Relaxed structures from a DFT study of SiPh(OMe)3 adsorbed on bare TiN(100)

They can include metastable forms and reference structures, such as a clean host or a free molecule. Learned potentials proposed many of the starting structures, and made any amorphous part.

A slab (C9H14N80O3SiTi80), relaxed in vdW-DF2 with the first 80 atoms held:
187
Lattice="13.6898 0 0 0 13.6898 0 0 0 30.744" pbc="T T F"
N 0 0 5.124
N 6.845 0 5.124
Ti 4.792 0.685 5.124
Ti 11.637 0.685 5.124
N 2.738 1.369 5.124
N 9.583 1.369 5.124
Ti 0.685 2.054 5.124
Ti 7.529 2.054 5.124
N 5.476 2.738 5.124
N 12.321 2.738 5.124
Ti 3.423 3.423 5.124
Ti 10.268 3.423 5.124
N 1.369 4.107 5.124
N 8.214 4.107 5.124
Ti 6.16 4.792 5.124
Ti 13.006 4.792 5.124
N 4.107 5.476 5.124
N 10.952 5.476 5.124
Ti 2.054 6.16 5.124
Ti 8.898 6.16 5.124
N 0 6.845 5.124
N 6.845 6.845 5.124
Ti 4.792 7.529 5.124
Ti 11.637 7.529 5.124
N 2.738 8.214 5.124
N 9.583 8.214 5.124
Ti 0.685 8.898 5.124
Ti 7.529 8.898 5.124
N 5.476 9.583 5.124
N 12.321 9.583 5.124
Ti 3.423 10.268 5.124
Ti 10.268 10.268 5.124
N 1.369 10.952 5.124
N 8.214 10.952 5.124
Ti 6.16 11.637 5.124
Ti 13.006 11.637 5.124
N 4.107 12.321 5.124
N 10.952 12.321 5.124
Ti 2.054 13.006 5.124
Ti 8.898 13.006 5.124
Ti 0 0 7.288
Ti 6.845 0 7.288
N 4.792 0.685 7.288
N 11.637 0.685 7.288
Ti 2.738 1.369 7.288
Ti 9.583 1.369 7.288
N 0.685 2.054 7.288
N 7.529 2.054 7.288
Ti 5.476 2.738 7.288
Ti 12.321 2.738 7.288
N 3.423 3.423 7.288
N 10.268 3.423 7.288
Ti 1.369 4.107 7.288
Ti 8.214 4.107 7.288
N 6.16 4.792 7.288
N 13.006 4.792 7.288
Ti 4.107 5.476 7.288
Ti 10.952 5.476 7.288
N 2.054 6.16 7.288
N 8.898 6.16 7.288
Ti 0 6.845 7.288
Ti 6.845 6.845 7.288
N 4.792 7.529 7.288
N 11.637 7.529 7.288
Ti 2.738 8.214 7.288
Ti 9.583 8.214 7.288
N 0.685 8.898 7.288
N 7.529 8.898 7.288
Ti 5.476 9.583 7.288
Ti 12.321 9.583 7.288
N 3.423 10.268 7.288
N 10.268 10.268 7.288
Ti 1.369 10.952 7.288
Ti 8.214 10.952 7.288
N 6.16 11.637 7.288
N 13.006 11.637 7.288
Ti 4.107 12.321 7.288
Ti 10.952 12.321 7.288
N 2.054 13.006 7.288
N 8.898 13.006 7.288
Ti 4.789 0.685 9.45
Ti 7.529 2.051 9.445
Ti 10.267 3.424 9.446
Ti 6.159 4.786 9.448
Ti 13.008 4.792 9.448
Ti 2.057 6.159 9.448
Ti 4.791 7.529 9.448
Ti 3.418 10.271 9.445
Ti 13.001 11.636 9.45
Ti 2.051 13.007 9.449
N -0.001 0.002 9.475
N 6.846 -0.001 9.483
Ti 11.636 0.686 9.453
N 2.738 1.369 9.482
N 9.582 1.366 9.484
Ti 0.686 2.054 9.451
N 5.475 2.737 9.481
N 12.321 2.739 9.481
Ti 3.422 3.424 9.45
N 1.37 4.107 9.482
N 8.214 4.109 9.483
N 4.109 5.476 9.481
N 10.953 5.477 9.477
Ti 8.902 6.177 9.464
N 6.845 6.847 9.484
N 13.687 6.846 9.483
Ti 11.62 7.538 9.464
N 2.739 8.214 9.482
N 9.583 8.214 9.485
Ti 0.687 8.895 9.451
Ti 7.553 8.908 9.47
N 5.479 9.582 9.478
N 12.318 9.582 9.477
Ti 10.247 10.259 9.484
N 1.368 10.952 9.476
N 8.214 10.953 9.487
Ti 6.177 11.632 9.464
N 4.109 12.321 9.483
N 10.95 12.319 9.477
Ti 8.899 12.989 9.466
Ti 6.844 0.009 11.518
Ti 2.738 1.371 11.521
Ti 9.581 1.373 11.518
Ti 5.475 2.739 11.519
Ti 12.323 2.736 11.518
Ti 1.369 4.108 11.521
Ti 8.212 4.106 11.518
Ti 4.106 5.475 11.52
Ti 10.958 5.465 11.51
Ti 0.002 6.844 11.517
Ti 6.836 6.841 11.517
Ti 2.736 8.213 11.519
Ti 5.466 9.578 11.507
Ti 12.336 9.589 11.516
Ti 1.371 10.954 11.512
Ti 4.103 12.322 11.517
Ti 10.965 12.332 11.523
Ti 0.004 13.688 11.512
Ti 9.586 8.206 11.595
N 7.51 8.89 11.64
N 10.276 10.272 11.649
Ti 8.216 10.956 11.592
N 13.009 11.638 11.63
N 4.791 0.686 11.662
N 11.639 0.688 11.658
N 0.686 2.054 11.663
N 7.529 2.056 11.66
N 3.422 3.422 11.661
N 10.268 3.422 11.662
N 6.159 4.791 11.661
N 13.006 4.79 11.662
N 2.053 6.16 11.661
N 8.896 6.151 11.662
N 4.789 7.528 11.661
N 11.648 7.522 11.659
N 0.686 8.9 11.663
N 3.423 10.268 11.663
N 6.152 11.64 11.656
N 2.054 13.005 11.665
N 8.899 13.018 11.662
O 9.629 8.351 14.013
O 8.3 10.739 14.07
H 6.425 11.596 14.246
H 9.292 6.336 14.383
H 11.004 6.835 14.44
H 6.444 9.832 14.503
C 9.984 7.105 14.719
C 6.966 10.772 14.701
H 10.171 12.765 14.665
Si 9.533 9.842 14.769
C 11.121 10.818 14.751
C 11.111 12.231 14.759
H 12.275 0.35 14.893
H 12.411 9.074 14.867
C 12.365 10.159 14.874
C 12.303 12.957 14.897
C 13.555 10.886 15.009
C 13.524 12.286 15.028
H 0.809 10.36 15.093
H 0.755 12.848 15.128
H 9.904 7.25 15.794
H 7.063 10.917 15.775
O 9.124 9.48 16.335
H 8.837 11.246 17.446
C 9.388 10.303 17.499
H 10.455 10.52 17.587
H 9.055 9.743 18.371
